Relaxed structures: AuGa2 on BeTe(110)

The contact is strained to fit the semiconductor's face, in one or more orientations, and the learned potential PET-MAD chose the terminations. DFT then relaxed each cell, with the semiconductor's middle held.

A periodic cell with two interfaces (Au24Be59Ga58Te65), relaxed in r2SCAN:
206
Lattice="-8.0047 5.6602 0 -4.0024 -11.3204 0 2.2296 3.9948 39.775" pbc="T T T"
Be -6.003 -8.49 0
Te -8.005 -7.075 0
Te -4.002 -7.075 0
Be -10.006 -2.83 0
Be -6.004 -2.83 0
Be -2.001 -2.83 0
Te -8.005 -1.415 0
Te -4.002 -1.415 0
Be -6.003 2.83 0
Te -8.005 4.245 0
Be -8.005 -5.66 2.001
Be -4.002 -5.66 2.001
Te -10.006 -4.245 2.001
Te -6.004 -4.245 2.001
Te -2.001 -4.245 2.001
Be -8.005 0 2.001
Be -4.002 0 2.001
Be 0 0 2.001
Te -6.004 1.415 2.001
Te -2.001 1.415 2.001
Be -6.003 -8.49 4.002
Te -8.005 -7.075 4.002
Te -4.002 -7.075 4.002
Be -10.006 -2.83 4.002
Be -6.003 -2.83 4.002
Be -2.001 -2.83 4.002
Te -8.005 -1.415 4.002
Te -4.002 -1.415 4.002
Be -6.003 2.83 4.002
Te -8.005 4.245 4.002
Be -8.005 -5.66 6.003
Be -4.002 -5.66 6.003
Te -10.006 -4.245 6.003
Te -6.003 -4.245 6.003
Te -2.001 -4.245 6.003
Be -8.005 0 6.003
Be -4.002 0 6.003
Be 0 0 6.003
Te -6.003 1.415 6.003
Te -2.001 1.415 6.003
Be -6.009 -8.498 8.012
Te -7.992 -7.07 8.006
Te -4.011 -7.076 7.979
Be -9.999 -2.798 7.982
Be -6 -2.831 8.022
Be -2.003 -2.814 7.988
Te -8.001 -1.409 8.012
Te -3.999 -1.418 8.01
Be -5.999 2.86 7.983
Te -8.01 4.258 8.008
Be -4.026 -5.609 9.922
Te -9.978 -4.271 9.942
Te -5.996 1.374 9.924
Be -7.957 -5.657 10
Te -2.004 -4.247 9.967
Be -8.019 -0.003 10.024
Be -0.025 0.074 9.963
Te -2.035 1.441 10.039
Te -5.998 -4.187 10.06
Be -3.986 -0.061 10.052
Te -4.069 -7.018 11.878
Te -7.973 4.45 12.025
Te -7.891 -1.29 12.101
Be -2.011 2.853 12.064
Te -3.92 4.392 12.093
Be -5.935 -2.815 12.169
Te -4.105 -1.186 12.199
Ga -5.938 2.693 12.245
Ga -9.927 -2.962 12.284
Ga -2.076 -2.833 12.286
Ga -3.983 -5.508 14.129
Ga -8.157 -4.892 14.178
Ga -1.962 2.002 14.229
Ga -1.875 -4.143 14.337
Au -5.887 -3.809 14.276
Ga -6.444 1.691 14.398
Ga -10.657 -3.726 14.525
Ga -0.192 0.005 14.51
Au -8.031 -0.295 14.778
Au -4.376 -7.686 15.654
Au -4.217 1.623 15.732
Ga -7.653 3.444 15.81
Au -5.901 5.438 15.974
Ga -7.167 -2.392 16.09
Ga -9.764 -1.867 16.051
Ga -2.331 -0.032 16.075
Ga -4.559 -2.766 16.258
Au -2.089 -2.519 16.39
Ga -2.896 3.774 16.405
Ga -5.273 -5.384 16.571
Ga -6.323 0.428 16.755
Ga -9.413 0.666 16.904
Ga -7.753 -5.058 17.233
Ga -5.519 3.279 17.433
Ga -0.744 2.145 17.732
Au -3.157 -6.593 18.088
Au -8.593 -2.688 18.337
Au -5.862 -1.567 18.294
Au -7.79 2.078 18.337
Ga -6.274 6.718 18.257
Au -1.985 0.07 18.65
Ga -3.308 -2.189 18.794
Ga -4.595 -4.429 18.898
Au -3.334 2.728 18.858
Ga -3.686 5.232 19.63
Ga -5.108 -7.306 19.771
Ga -4.399 0.162 19.783
Ga -2.01 -4.409 19.893
Ga -0.636 -1.786 19.988
Ga -7.091 0.155 19.967
Ga -5.69 2.501 20.093
Ga -6.886 -2.985 20.243
Ga 0.148 0.691 20.22
Ga -9.856 -1.376 20.349
Ga -2.245 1.752 21.049
Au -5.702 -5.178 21.125
Au -5.771 5.099 21.126
Ga -9.408 -3.594 21.714
Au 0.123 2.833 21.709
Ga -3.637 -1.254 21.815
Au -1.648 -2.841 22.129
Au -7.718 -1.196 22.054
Ga -3.578 -4.586 22.456
Ga -5.808 -2.958 22.7
Ga -5.448 2.994 22.665
Ga -7.841 4.645 22.715
Ga -3.735 5.734 22.652
Au -3.775 1.059 23.021
Ga -5.006 -6.77 23.344
Ga -9.133 0.453 23.366
Ga -6.151 0.248 23.582
Ga -1.496 1.804 23.877
Au -8.065 -3.378 24.016
Ga 1.242 2.284 24.101
Au -7.594 2.404 24.153
Au -3.346 3.758 24.231
Au -3.796 -2.621 24.317
Au -3.283 -5.617 24.886
Au 0.095 0.145 25.042
Ga -3.832 -0.25 25.25
Ga -6.298 -1.924 25.298
Ga -5.943 4.098 25.307
Ga -1.556 -1.814 25.389
Ga -9.404 -1.616 25.47
Ga -3.963 5.878 25.608
Ga -7.674 0.296 25.872
Ga -3.745 -4.794 27.205
Ga -3.746 1.057 27.4
Ga 0.163 1.068 27.355
Te -1.804 2.861 27.576
Te -5.842 -3.093 27.744
Be -7.8 -4.516 27.766
Te -1.703 -3.056 27.83
Te -9.697 -3.003 27.824
Te -5.824 2.711 27.764
Be -7.729 1.244 27.905
Te -3.786 -5.955 29.758
Be -5.783 -1.683 29.767
Be -1.771 -1.666 29.816
Be -9.772 -1.645 29.828
Te -3.777 -0.281 29.776
Te 0.223 -0.259 29.779
Te -7.757 -0.25 29.806
Be -5.752 4.028 29.806
Be -1.793 3.955 29.753
Te -3.768 5.414 29.772
Be -3.777 -4.504 31.751
Te -5.771 -3.088 31.769
Te -1.772 -3.097 31.787
Be -7.765 1.164 31.787
Be -3.777 1.172 31.77
Be 0.225 1.18 31.771
Te -5.773 2.583 31.777
Te -1.78 2.573 31.765
Be -3.769 6.824 31.771
Te -5.77 8.234 31.791
Te -3.774 -5.911 33.771
Be -9.777 -1.665 33.771
Be -5.775 -1.665 33.771
Be -1.773 -1.665 33.771
Te -7.776 -0.25 33.771
Te -3.774 -0.25 33.771
Te 0.228 -0.25 33.771
Be -5.775 3.995 33.771
Be -1.773 3.995 33.771
Te -3.774 5.41 33.771
Be -3.774 -4.496 35.773
Te -5.775 -3.08 35.773
Te -1.773 -3.08 35.773
Be -7.776 1.165 35.773
Be -3.774 1.165 35.773
Be 0.228 1.165 35.773
Te -5.775 2.58 35.773
Te -1.773 2.58 35.773
Be -3.774 6.825 35.773
Te -5.775 8.24 35.773
Te -3.774 -5.911 37.774
Be -9.777 -1.665 37.774
Be -5.775 -1.665 37.774
Be -1.773 -1.665 37.774
Te -7.776 -0.25 37.774
Te -3.774 -0.25 37.774
Te 0.228 -0.25 37.774
Be -5.775 3.995 37.774
Be -1.773 3.995 37.774
Te -3.774 5.41 37.774
